Relaxed structures from a DFT study of the asymmetric 46.4° grain boundary (12 -11 5)/(16 -3 -5) (Σ29) in L12 Al3Sc

They can include metastable forms and reference structures, such as a clean host or a free molecule. Learned potentials proposed many of the starting structures, and made any amorphous part.

A form of the boundary (399 Al and 133 Sc atoms), relaxed in r2SCAN:
532
Lattice="12.2598 0 0.0072 -5.4488 23.1975 -0.0164 5.6644 -5.5356 32.789" pbc="T T T"
Al 3.406 11.599 0
Al 4.099 2.068 0.1
Sc 1.346 13.654 0.154
Al -0.701 15.687 0.195
Al 2.083 4.095 0.255
Sc -2.74 17.722 0.274
Al 0.035 6.131 0.417
Al 7.463 19.747 0.409
Al 10.228 8.173 0.538
Al 8.184 10.194 0.608
Sc 5.444 21.783 0.623
Al 6.128 12.204 0.687
Al 8.857 0.625 0.764
Sc 6.821 2.681 0.873
Al 4.049 14.285 0.855
Al 4.799 4.739 0.973
Al 2.014 16.328 0.973
Sc 2.758 6.773 1.099
Al -0.018 18.356 1.052
Al -2.045 20.397 1.136
Al 0.709 8.824 1.249
Al -4.078 22.467 1.288
Sc -1.352 10.854 1.387
Al 8.845 12.859 1.41
Sc 6.772 14.871 1.442
Al 11.602 1.278 1.47
Al 9.546 3.309 1.62
Al 4.727 16.937 1.705
Al 7.506 5.348 1.756
Al 5.482 7.395 1.83
Al 3.435 9.45 1.924
Sc 2.696 18.987 1.854
Al 0.684 21.047 1.934
Sc 4.096 -0.092 1.979
Al 1.35 11.521 2.095
Al 2.058 1.929 2.176
Al -0.702 13.528 2.208
Al -2.751 15.557 2.221
Sc 0.036 3.968 2.315
Al 7.431 17.571 2.271
Al 10.245 5.989 2.45
Al 5.415 19.588 2.52
Sc 8.207 8.014 2.603
Al 6.152 10.061 2.63
Al 3.412 21.65 2.705
Al 6.834 0.53 2.789
Sc 4.062 12.139 2.761
Al 4.773 2.622 2.89
Al 1.992 14.195 2.98
Sc -0.055 16.207 2.974
Al 2.759 4.623 3.051
Al -2.031 18.261 3.079
Sc -4.1 20.277 3.071
Al 0.752 6.656 3.16
Al -1.322 8.704 3.317
Al 8.869 10.693 3.404
Al 6.792 12.694 3.443
Al 6.186 22.328 3.381
Sc 9.561 1.124 3.515
Al 4.744 14.795 3.616
Al 7.499 3.206 3.731
Sc 5.464 5.243 3.809
Al 2.64 16.84 3.823
Al 3.48 7.32 3.864
Al 0.613 18.897 3.889
Al -1.369 20.938 3.887
Sc 1.394 9.368 3.964
Al 7.431 15.385 4.006
Al 2.122 -0.252 4.079
Al 12.309 1.772 4.244
Al -0.671 11.403 4.218
Sc 9.487 13.366 4.206
Al 10.206 3.813 4.335
Al 4.782 0.569 4.643
Al 8.203 5.814 4.579
Al 6.218 7.847 4.634
Sc 5.357 17.413 4.602
Al 4.099 10.021 4.675
Al 3.403 19.519 4.672
Al 8.228 17.906 4.848
Sc 1.349 21.594 4.769
Al 1.993 12.098 4.903
Sc 2.742 2.481 4.988
Al 0.806 4.528 5.121
Sc 10.988 6.524 5.104
Al -0.063 14.188 5.111
Al -2.168 16.062 5.064
Al 6.154 20.146 5.106
Al 8.973 8.531 5.428
Sc 6.852 10.437 5.407
Al 7.45 1.097 5.544
Al 4.754 12.62 5.464
Al 4.183 22.114 5.507
Al -3.34 20.302 5.695
Al 0.264 17.025 5.805
Al 5.451 3.026 5.949
Al 3.466 5.215 5.946
Al 1.547 7.255 5.885
Sc 2.728 14.725 5.86
Sc 12.471 -0.537 6.217
Al 10.266 1.528 6.223
Al -0.661 9.196 6.25
Al 7.404 12.97 6.231
Al -0.663 19.763 6.246
Al 9.578 11.138 6.299
Sc 4.285 8.023 6.627
Al 2.029 10.049 6.626
Sc 7.495 15.684 6.63
Al 2.882 17.467 6.561
Al 4.905 -0.747 6.721
Sc 8.232 3.643 6.727
Al 11.063 4.228 6.806
Al 6.166 5.711 6.762
Al 0.598 2.257 6.906
Al -2.31 14.065 6.956
Al 6.946 18.416 6.963
Sc -0.064 12.081 7.114
Al 1.871 19.784 7.096
Al 8.967 6.429 7.219
Al 4.884 10.822 7.411
Al 7.651 -0.682 7.5
Sc -2.53 18.044 7.501
Sc 4.663 19.88 7.485
Al 7.148 8.304 7.632
Al 5.136 14.026 7.625
Al -0.105 6.598 7.74
Al 5.023 16.789 7.834
Sc 2.89 0.818 7.939
Al -2.663 21.139 7.969
Al 2.636 3.679 8.08
Sc 0.189 15.283 8.107
Al 10.315 -0.467 8.282
Al 7.614 11.024 8.297
Sc 2.713 6.514 8.546
Al 0.114 18.141 8.485
Al 10.419 2.373 8.684
Sc 2.881 12.355 8.719
Al 7.755 13.849 8.75
Al 2.815 9.357 8.923
Sc 0.089 20.999 8.87
Al 5.574 0.735 8.969
Sc 5.54 3.648 9.002
Al 10.344 8.033 9.028
Al 2.923 15.226 9.016
Al 10.291 5.1 9.07
Al 10.319 10.852 9.094
Al 7.709 16.767 9.07
Al 7.608 19.645 9.137
Al 13.008 -0.715 9.224
Al 5.449 6.567 9.309
Sc 2.831 18.121 9.429
Al -1.809 13.599 9.503
Al 0.788 2.169 9.591
Sc 5.567 9.4 9.716
Al 2.865 20.986 9.681
Al 0.732 4.952 9.771
Al 5.589 12.279 9.84
Al -1.884 16.551 9.821
Sc 8.278 0.729 9.911
Al 0.709 7.929 10.008
Al 0.691 10.788 10.03
Al 8.247 3.569 10.09
Al -1.956 19.442 10.061
Sc 8.193 6.485 10.241
Sc 5.619 15.172 10.19
Al 3.513 -0.781 10.314
Al 5.588 18.094 10.29
Al 3.524 2.078 10.432
Al 0.844 13.584 10.35
Al 8.295 9.334 10.508
Sc 5.542 20.953 10.636
Al 3.507 4.924 10.705
Al 0.857 16.493 10.696
Al 10.999 0.603 10.876
Sc 8.302 12.16 10.907
Al 3.519 7.782 11.019
Al 0.814 19.396 11.031
Sc 11.013 3.459 11.23
Al 3.501 10.743 11.18
Al 8.335 15.049 11.197
Al 6.245 -0.868 11.259
Al 6.238 2.018 11.415
Al 10.973 6.376 11.387
Al 3.52 13.578 11.37
Sc 8.318 17.941 11.459
Al 6.223 4.882 11.608
Sc 10.984 9.226 11.582
Al 8.281 20.837 11.594
Al 3.557 16.468 11.678
Sc 1.466 0.51 11.825
Al -1.222 12.069 11.787
Al 6.234 7.749 11.915
Al 3.539 19.35 11.948
Sc -1.186 14.938 12.045
Al 1.476 3.385 12.086
Al 8.966 -0.955 12.188
Al 6.245 10.629 12.182
Sc 1.465 6.26 12.305
Al -1.21 17.829 12.314
Al 8.94 1.928 12.418
Al 6.253 13.492 12.43
Al 1.459 9.151 12.51
Al 8.93 4.814 12.636
Sc -1.25 20.737 12.555
Sc 1.473 12.018 12.741
Al 6.261 16.383 12.697
Al 4.204 0.434 12.784
Al 8.947 7.667 12.875
Al 6.244 19.275 12.91
Sc 4.196 3.312 12.994
Al 1.511 14.879 12.986
Al 8.975 10.529 13.136
Al 11.69 -1.046 13.16
Al 4.199 6.182 13.25
Sc 1.508 17.761 13.258
Al 11.696 1.819 13.425
Al 9 13.41 13.401
Sc 4.192 9.073 13.493
Al 1.487 20.659 13.516
Sc 6.929 0.362 13.75
Al 11.688 4.721 13.658
Al 4.203 11.944 13.732
Al 9.003 16.281 13.664
Al 11.684 7.589 13.871
Al 8.986 19.186 13.899
Al 6.913 3.239 13.962
Sc 4.214 14.813 13.966
Al 2.159 -1.13 14.118
Al -0.557 10.461 14.095
Sc 6.914 6.109 14.207
Al 4.213 17.697 14.232
Al 2.158 1.75 14.348
Al -0.543 13.325 14.334
Al 6.925 8.98 14.459
Sc 4.208 20.586 14.477
Al 2.156 4.632 14.589
Al -0.541 16.204 14.58
Al 9.647 0.272 14.72
Sc 6.938 11.853 14.712
Al 2.153 7.513 14.824
Al -0.548 19.096 14.832
Sc 9.639 3.155 14.944
Al 6.939 14.735 14.952
Al 4.884 -1.211 15.067
Al 2.159 10.383 15.054
Al 9.638 6.032 15.185
Sc 6.936 17.621 15.204
Al 4.879 1.675 15.299
Al 2.172 13.252 15.292
Sc 9.649 8.902 15.431
Al 6.927 20.506 15.438
Al 4.879 4.549 15.537
Al 2.175 16.125 15.538
Sc 12.369 0.192 15.684
Al 9.663 11.771 15.675
Al 4.879 7.428 15.781
Al 2.171 19.013 15.787
Al 12.364 3.072 15.924
Sc 9.667 14.648 15.919
Al 7.607 -1.293 16.028
Al 4.885 10.303 16.03
Sc 12.367 5.948 16.156
Al 9.661 17.531 16.163
Al 7.603 1.597 16.271
Al 4.893 13.174 16.271
Al 0.117 8.822 16.391
Sc -2.607 20.42 16.375
Al 7.582 4.488 16.509
Al 4.873 16.065 16.509
Al 2.814 0.131 16.617
Sc 0.108 11.714 16.624
Al 7.591 7.359 16.75
Al 4.868 18.955 16.751
Sc 2.808 3.014 16.861
Al 0.111 14.59 16.856
Al 10.304 -1.351 16.993
Al 7.597 10.234 16.999
Al 2.812 5.89 17.105
Sc 0.106 17.47 17.096
Al 10.3 1.537 17.242
Al 7.596 13.113 17.243
Al 5.549 -2.844 17.342
Sc 2.826 8.76 17.348
Al 10.303 4.41 17.487
Al 7.597 15.987 17.481
Sc 5.539 0.041 17.576
Al 2.837 11.63 17.594
Al 10.317 7.279 17.726
Al 7.591 18.873 17.713
Al 5.536 2.927 17.828
Sc 2.836 14.507 17.836
Al 13.023 -1.434 17.948
Al 10.323 10.149 17.956
Sc 5.537 5.809 18.068
Al 2.829 17.39 18.06
Al 13.016 1.458 18.2
Al 10.319 13.03 18.191
Sc 8.268 -2.924 18.303
Al 5.551 8.682 18.321
Al 13.019 4.337 18.446
Al 10.318 15.912 18.432
Al 8.263 -0.035 18.548
Sc 5.562 11.553 18.573
Al 13.033 7.201 18.685
Al 10.317 18.792 18.662
Sc 8.262 2.849 18.814
Al 5.562 14.423 18.818
Al 3.49 -1.524 18.881
Al 0.791 10.073 18.908
Al 8.272 5.718 19.048
Sc 5.547 17.3 19.03
Al 3.472 1.381 19.116
Al 0.788 12.941 19.122
Al 10.988 -2.998 19.264
Sc 8.283 8.589 19.287
Al 3.475 4.252 19.379
Al 0.78 15.843 19.355
Sc 10.967 -0.099 19.521
Al 8.277 11.48 19.529
Al 3.501 7.133 19.644
Al 0.786 18.708 19.62
Al 10.965 2.783 19.794
Sc 8.279 14.35 19.786
Al 6.231 -1.613 19.869
Al 3.528 9.995 19.904
Sc 11.002 5.644 20.039
Al 8.272 17.228 19.995
Al 6.215 1.279 20.083
Al 3.546 12.848 20.144
Sc 13.725 -3.075 20.225
Al 6.222 4.17 20.349
Al 11.016 8.51 20.27
Al 3.535 15.734 20.361
Al 13.685 -0.167 20.466
Sc 11.01 11.401 20.475
Al 6.23 7.032 20.598
Al 3.51 18.617 20.592
Sc 13.661 2.724 20.735
Al 10.999 14.277 20.694
Al 8.937 -1.688 20.831
Al 6.242 9.913 20.865
Al 13.698 5.593 20.993
Sc 11.01 17.152 20.955
Al 8.918 1.194 21.102
Al 4.194 -3.175 21.185
Sc 1.492 8.436 21.198
Al 6.252 12.78 21.171
Sc 4.157 -0.279 21.321
Al 8.956 4.084 21.409
Al 1.502 11.286 21.393
Al 6.238 15.644 21.364
Sc 1.463 14.203 21.55
Al 6.231 18.53 21.521
Al 4.141 2.613 21.583
Al 8.974 6.919 21.6
Al 11.662 -1.734 21.748
Al 8.956 9.88 21.76
Sc 4.173 5.502 21.873
Al 1.476 17.059 21.904
Sc 6.933 -3.291 22.143
Al 11.618 1.169 22.084
Al 8.968 12.738 22.075
Al 4.18 8.328 22.272
Al 8.951 15.583 22.347
Al 11.632 4.078 22.429
Al 6.887 -0.432 22.49
Sc 4.282 11.177 22.539
Al 8.962 18.443 22.465
Sc 6.857 2.49 22.59
Al 14.432 -1.78 22.719
Al 11.784 6.874 22.75
Al 4.228 14.092 22.69
Al 11.766 9.732 22.772
Al 6.887 5.382 22.94
Sc 4.197 16.933 22.869
Al 14.359 1.111 22.959
Al 11.743 12.71 23.009
Al 9.611 -3.324 23.099
Sc 6.908 8.262 23.064
Al 11.687 15.493 23.188
Al 14.284 4.063 23.277
Sc 9.645 -0.459 23.351
Al 7.026 11.095 23.471
Al 4.868 -1.983 23.642
Al -0.532 18.377 23.556
Al 4.766 0.895 23.71
Al 2.156 6.81 23.686
Al 2.184 12.562 23.71
Al 9.552 2.436 23.764
Al 2.132 9.629 23.752
Sc 6.935 14.014 23.778
Al 6.902 16.927 23.811
Sc 12.387 -3.337 23.909
Al 9.66 8.304 23.857
Al 4.721 3.813 24.029
Sc 9.594 5.307 24.06
Al 2.057 15.289 24.096
Sc 9.762 11.148 24.233
Al 12.361 -0.479 24.295
Al 4.861 6.638 24.483
Al 2.16 18.129 24.498
Sc 12.286 2.379 24.673
Al 9.84 13.983 24.7
Al 15.139 -3.477 24.81
Sc 9.586 16.843 24.84
Al 7.452 0.872 24.946
Al 12.581 11.064 25.04
Al 5.328 9.358 25.148
Al 7.34 3.636 25.154
Sc 7.813 -2.218 25.295
Sc 15.006 -0.382 25.279
Al 4.824 18.344 25.28
Al 7.592 6.84 25.369
Al 3.509 11.233 25.56
Al 10.604 -2.122 25.684
Sc 12.54 5.581 25.666
Al 5.529 -0.754 25.817
Al 14.786 3.597 25.824
Al 11.878 15.405 25.874
Al 6.309 11.95 26.018
Al 1.413 13.434 25.974
Sc 4.98 1.978 26.15
Sc 4.243 14.019 26.053
Al 7.571 18.409 26.059
Al 9.594 0.195 26.218
Al 10.447 7.613 26.154
Sc 8.19 9.639 26.153
Al 13.138 -2.101 26.533
Al 5.072 4.692 26.549
Al 2.898 6.524 26.481
Al 13.136 8.466 26.53
Al 2.21 16.134 26.557
Sc 0.004 18.199 26.563
Al 9.009 12.446 26.834
Al 7.024 14.636 26.831
Sc 9.748 2.937 26.919
Al 10.928 10.407 26.895
Al 12.211 0.637 26.975
Al 15.816 -2.64 27.085
Al 5.025 16.565 27.236
Al 8.293 -4.452 27.273
Al 7.721 5.042 27.316
Sc 5.624 7.225 27.373
Al 3.502 9.131 27.352
Al 6.321 -2.484 27.674
Al 14.643 1.6 27.716
Al 12.539 3.474 27.669
Sc 1.488 11.138 27.676
Al 11.669 13.134 27.659
Sc 9.733 15.181 27.791
Al 4.248 -0.244 27.932
Al 10.483 5.564 27.877
Sc 11.127 -3.932 28.011
Al 9.072 -1.857 28.108
Al 8.376 7.641 28.104
Al 6.257 9.814 28.145
Al 7.694 17.093 28.137
Sc 7.118 0.249 28.178
Al 4.273 11.848 28.2
Al 2.27 13.849 28.445
Al 0.166 15.89 28.535
Sc 2.989 4.296 28.574
Al 13.146 6.259 28.562
Al 10.353 17.914 28.7
Al 5.044 2.277 28.774
Sc 11.082 8.294 28.816
Al 13.844 -3.276 28.893
Al 11.863 -1.235 28.891
Al 8.995 10.342 28.915
Al 9.835 0.822 28.956
Sc 7.011 12.419 28.971
Al 4.977 14.456 29.049
Al 7.732 2.867 29.164
Al 5.683 4.968 29.337
Sc 2.915 16.538 29.265
Al 6.289 -4.666 29.399
Al 3.606 6.969 29.376
Al 13.797 8.958 29.463
Al 11.724 11.006 29.62
Sc 16.575 -2.615 29.708
Al 14.506 -0.599 29.701
Al 9.716 13.039 29.729
Sc 12.531 1.455 29.806
Al 10.483 3.467 29.799
Al 7.703 15.04 29.89
Sc 8.413 5.523 30.018
Al 5.641 17.132 29.991
Al 9.063 -3.988 30.074
Al 6.323 7.601 30.149
Sc 4.268 9.648 30.177
Al 7.06 -1.926 30.26
Al 2.231 11.673 30.329
Al 5.044 0.091 30.509
Sc 12.44 13.694 30.465
Al 15.227 2.105 30.559
Al 13.178 4.134 30.572
Al 10.418 15.733 30.604
Al 11.126 6.141 30.685
Al 11.792 -3.385 30.846
Sc 8.38 17.754 30.8
Sc 9.78 -1.325 30.926
Al 9.04 8.212 30.856
Al 6.994 10.267 30.95
Al 4.97 12.314 31.024
Al 7.748 0.725 31.075
Al 2.93 14.353 31.16
Sc 5.703 2.791 31.338
Al 0.873 16.384 31.31
Al 3.63 4.803 31.37
Sc 13.827 6.808 31.393
Al 16.553 -4.805 31.492
Al 11.766 8.838 31.531
Al 14.52 -2.735 31.644
Al 12.493 -0.694 31.728
Sc 9.717 10.889 31.681
Al 10.461 1.334 31.807
Al 7.677 12.923 31.807
Al 8.426 3.377 31.925
Sc 5.654 14.981 31.906
Al 3.618 17.037 32.016
Al 6.347 5.457 32.093
Sc 7.032 -4.121 32.157
Al 4.292 7.468 32.172
Al 2.247 9.489 32.241
Al 5.012 -2.085 32.371
Al 12.441 11.531 32.363
Sc 15.215 -0.06 32.506
Al 10.393 13.567 32.525
Al 13.176 1.975 32.585
Sc 11.13 4.008 32.626
Al 8.376 15.594 32.68
Al 11.794 -5.536 32.789
